Relaxed surfaces of Na2Pt3P (P4332)

Miller indices refer to the conventional cell with roughly a = 7.3 Å. A slab's termination, or an adsorbate's site, needn't be the most stable one. Unless it was free, the lattice is the bulk crystal's, which may come from another functional.

A (111) slab (16 Na, 8 P and 24 Pt atoms), relaxed in RPBE with the first 30 atoms held:
48
Lattice="10.5023 0 0 5.2512 9.0953 0 0 0 22.8179" pbc="T T F"
Na 0 0 6.124
Na 10.502 6.064 6.164
Na 7.491 0.986 6.446
Na 2.36 2.114 6.446
Pt 9.885 3.001 6.384
Na 5.902 5.995 6.446
Pt 13.463 7.061 6.384
Pt 8.158 8.129 6.384
P 5.251 3.032 6.493
Pt 4.989 1.34 8.067
Pt 6.847 3.65 8.067
Pt 3.918 4.105 8.067
P 9.19 3.79 8.407
Pt 11.592 4.176 8.407
Pt 8.323 6.064 8.407
P 13.128 6.064 8.407
Pt 11.592 7.951 8.407
P 9.19 8.337 8.407
Pt 10.279 1.645 8.771
Pt 14.441 8.08 8.771
Pt 6.787 8.466 8.771
Na 7.523 1.312 9.87
Na 2.626 1.924 9.87
Na 5.605 5.859 9.87
Na 10.502 6.064 10.448
P 0 0 10.551
Pt 4.805 0 10.551
Pt 8.1 4.161 10.551
Pt 2.849 4.934 10.551
Na 5.251 3.032 10.654
Na 10.883 3.223 11.273
Na 7.852 7.154 11.273
Na 12.772 7.814 11.273
Pt 1.542 0.631 12.37
Pt 9.185 1.02 12.37
Pt 5.027 7.445 12.37
P 3.961 0.708 12.621
P 7.908 3.076 12.621
P 3.884 5.31 12.621
Pt 6.347 1.286 12.761
Pt 3.191 2.955 12.761
Pt 6.215 4.854 12.761
Pt 9.25 5.058 13.012
Pt 11.999 5.482 13.012
Pt 10.257 7.651 13.012
Na 10.99 2.874 14.287
Na 7.496 7.236 14.287
Na 13.02 8.081 14.287

A (111) slab (16 Na, 8 P and 24 Pt atoms), relaxed in RPBE with the first 27 atoms held:
48
Lattice="10.5023 0 0 5.2512 9.0953 0 0 0 22.8179" pbc="T T F"
Na 10.982 2.871 6.05
Na 7.498 7.244 6.05
Na 13.027 8.075 6.05
Pt 9.248 5.061 7.313
Pt 11.997 5.479 7.313
Pt 10.261 7.651 7.313
Pt 6.349 1.283 7.562
Pt 3.188 2.956 7.562
Pt 6.217 4.856 7.562
P 3.961 0.71 7.696
P 7.907 3.076 7.696
P 3.885 5.31 7.696
Pt 1.541 0.634 7.955
Pt 9.183 1.018 7.955
Pt 5.03 7.443 7.955
Na 10.856 3.236 9.087
Na 7.877 7.171 9.087
Na 12.774 7.783 9.087
Na 5.251 3.032 9.664
P 0 0 9.767
Pt 4.805 0 9.767
Pt 8.1 4.161 9.767
Pt 2.849 4.934 9.767
Na 10.502 6.064 9.87
Na 7.523 1.312 10.448
Na 2.626 1.924 10.448
Na 5.605 5.859 10.448
Pt 10.338 1.623 11.53
Pt 14.43 8.142 11.53
Pt 6.738 8.426 11.53
P 9.216 3.797 11.808
P 13.108 6.083 11.808
P 9.182 8.311 11.808
Pt 11.593 4.218 11.94
Pt 8.359 6.042 11.94
Pt 11.555 7.931 11.94
Pt 4.976 1.332 12.256
Pt 6.861 3.643 12.256
Pt 3.916 4.12 12.256
P 5.251 3.032 13.814
Na 7.468 0.95 13.883
Na 2.34 2.153 13.883
Pt 9.835 3.01 13.866
Na 5.946 5.992 13.883
Pt 13.48 7.012 13.866
Pt 8.192 8.168 13.866
Na 0 0 14.183
Na 10.502 6.064 14.204

A (111) slab with H added as an adsorbate (1 H, 16 Na, 8 P and 24 Pt atoms), relaxed in RPBE with the first 27 atoms held:
49
Lattice="10.5023 0 0 5.2512 9.0953 0 0 0 22.8179" pbc="T T F"
Na 10.982 2.871 6.05
Na 7.498 7.244 6.05
Na 13.027 8.075 6.05
Pt 9.248 5.061 7.313
Pt 11.997 5.479 7.313
Pt 10.261 7.651 7.313
Pt 6.349 1.283 7.562
Pt 3.188 2.956 7.562
Pt 6.217 4.856 7.562
P 3.961 0.71 7.696
P 7.907 3.076 7.696
P 3.885 5.31 7.696
Pt 1.541 0.634 7.955
Pt 9.183 1.018 7.955
Pt 5.03 7.443 7.955
Na 10.856 3.236 9.087
Na 7.877 7.171 9.087
Na 12.774 7.783 9.087
Na 5.251 3.032 9.664
P 0 0 9.767
Pt 4.805 0 9.767
Pt 8.1 4.161 9.767
Pt 2.849 4.934 9.767
Na 10.502 6.064 9.87
Na 7.523 1.312 10.448
Na 2.626 1.924 10.448
Na 5.605 5.859 10.448
Pt 10.331 1.605 11.54
Pt 14.423 8.122 11.499
Pt 6.73 8.411 11.539
P 9.207 3.784 11.808
P 13.114 6.044 11.833
P 9.194 8.292 11.801
Pt 11.592 4.192 11.941
Pt 11.59 7.884 11.942
Pt 8.35 6.025 11.962
Pt 3.921 4.09 12.248
Pt 4.992 1.303 12.259
Pt 6.849 3.643 12.261
P 5.252 3.007 13.818
Na 7.464 0.946 13.919
Na 2.341 2.127 13.882
Pt 9.842 3.011 13.868
Na 5.879 5.978 13.949
Pt 13.497 7.113 13.905
Pt 8.211 8.151 13.858
Na 10.552 6.053 14.227
Na 5.234 9.063 14.232
H 14.273 7.137 15.35

A (111) slab with H added as an adsorbate (1 H, 16 Na, 8 P and 24 Pt atoms), relaxed in RPBE with the first 30 atoms held:
49
Lattice="10.5023 0 0 5.2512 9.0953 0 0 0 22.8179" pbc="T T F"
Na 0 0 6.124
Na 10.502 6.064 6.164
Na 7.491 0.986 6.446
Na 2.36 2.114 6.446
Pt 9.885 3.001 6.384
Na 5.902 5.995 6.446
Pt 13.463 7.061 6.384
Pt 8.158 8.129 6.384
P 5.251 3.032 6.493
Pt 4.989 1.34 8.067
Pt 6.847 3.65 8.067
Pt 3.918 4.105 8.067
P 9.19 3.79 8.407
Pt 11.592 4.176 8.407
Pt 8.323 6.064 8.407
P 13.128 6.064 8.407
Pt 11.592 7.951 8.407
P 9.19 8.337 8.407
Pt 10.279 1.645 8.771
Pt 14.441 8.08 8.771
Pt 6.787 8.466 8.771
Na 7.523 1.312 9.87
Na 2.626 1.924 9.87
Na 5.605 5.859 9.87
Na 10.502 6.064 10.448
P 0 0 10.551
Pt 4.805 0 10.551
Pt 8.1 4.161 10.551
Pt 2.849 4.934 10.551
Na 5.251 3.032 10.654
Na 10.88 3.223 11.282
Na 7.853 7.157 11.282
Na 12.774 7.811 11.282
Pt 1.536 0.636 12.37
Pt 9.184 1.013 12.37
Pt 5.034 7.447 12.37
P 3.946 0.732 12.61
P 7.895 3.051 12.61
P 3.912 5.312 12.61
Pt 6.346 1.256 12.756
Pt 3.167 2.971 12.756
Pt 6.242 4.867 12.756
Pt 9.195 5.023 13.052
Pt 12.057 5.452 13.052
Pt 10.255 7.716 13.052
H 10.502 6.063 13.915
Na 10.98 2.821 14.289
Na 7.455 7.271 14.289
Na 13.072 8.099 14.289

A (111) slab with OH added as an adsorbate (1 H, 16 Na, 1 O, 8 P and 24 Pt atoms), relaxed in RPBE with the first 27 atoms held:
50
Lattice="10.5023 0 0 5.2512 9.0953 0 0 0 22.8179" pbc="T T F"
Na 10.982 2.871 6.05
Na 7.498 7.244 6.05
Na 13.027 8.075 6.05
Pt 9.248 5.061 7.313
Pt 11.997 5.479 7.313
Pt 10.261 7.651 7.313
Pt 6.349 1.283 7.562
Pt 3.188 2.956 7.562
Pt 6.217 4.856 7.562
P 3.961 0.71 7.696
P 7.907 3.076 7.696
P 3.885 5.31 7.696
Pt 1.541 0.634 7.955
Pt 9.183 1.018 7.955
Pt 5.03 7.443 7.955
Na 10.856 3.236 9.087
Na 7.877 7.171 9.087
Na 12.774 7.783 9.087
Na 5.251 3.032 9.664
P 0 0 9.767
Pt 4.805 0 9.767
Pt 8.1 4.161 9.767
Pt 2.849 4.934 9.767
Na 10.502 6.064 9.87
Na 7.523 1.312 10.448
Na 2.626 1.924 10.448
Na 5.605 5.859 10.448
Pt 10.329 1.609 11.543
Pt 14.418 8.11 11.468
Pt 6.725 8.424 11.545
P 9.208 3.785 11.795
P 9.178 8.31 11.804
Pt 11.595 4.172 11.915
Pt 8.347 6.035 11.942
P 13.07 6.033 11.871
Pt 11.557 7.93 11.902
Pt 3.923 4.075 12.235
Pt 4.995 1.315 12.275
Pt 6.862 3.635 12.265
Na 2.332 2.118 13.845
P 5.257 3.026 13.825
Na 5.901 6.03 13.803
Pt 13.42 7.118 13.829
Pt 9.821 3.053 13.862
Pt 8.189 8.16 13.865
Na 7.385 0.94 14.206
Na 10.497 6.05 14.157
Na 10.453 0.056 14.294
O 13.867 8.399 15.489
H 13.706 7.969 16.342

A (111) slab with OH added as an adsorbate (1 H, 16 Na, 1 O, 8 P and 24 Pt atoms), relaxed in RPBE with the first 27 atoms held:
50
Lattice="10.5023 0 0 5.2512 9.0953 0 0 0 22.8179" pbc="T T F"
Na 10.982 2.871 6.05
Na 7.498 7.244 6.05
Na 13.027 8.075 6.05
Pt 9.248 5.061 7.313
Pt 11.997 5.479 7.313
Pt 10.261 7.651 7.313
Pt 6.349 1.283 7.562
Pt 3.188 2.956 7.562
Pt 6.217 4.856 7.562
P 3.961 0.71 7.696
P 7.907 3.076 7.696
P 3.885 5.31 7.696
Pt 1.541 0.634 7.955
Pt 9.183 1.018 7.955
Pt 5.03 7.443 7.955
Na 10.856 3.236 9.087
Na 7.877 7.171 9.087
Na 12.774 7.783 9.087
Na 5.251 3.032 9.664
P 0 0 9.767
Pt 4.805 0 9.767
Pt 8.1 4.161 9.767
Pt 2.849 4.934 9.767
Na 10.502 6.064 9.87
Na 7.523 1.312 10.448
Na 2.626 1.924 10.448
Na 5.605 5.859 10.448
Pt 10.324 1.64 11.472
Pt 14.422 8.146 11.545
Pt 6.721 8.444 11.551
P 9.202 3.868 11.828
P 13.088 6.084 11.787
P 9.174 8.342 11.814
Pt 8.324 6.073 11.928
Pt 11.552 4.213 11.95
Pt 11.55 7.951 11.957
Pt 6.841 3.657 12.237
Pt 4.996 1.344 12.261
Pt 3.885 4.115 12.266
Na 2.322 2.1 13.819
P 5.241 3.045 13.816
Pt 9.849 3.002 13.824
Na 5.913 6.009 13.846
Pt 13.436 6.952 13.858
Pt 8.178 8.157 13.877
Na 7.412 0.932 14.122
Na 10.467 6.056 14.188
Na 15.681 9.078 14.289
O 9.333 1.692 15.403
H 9.27 2.166 16.245
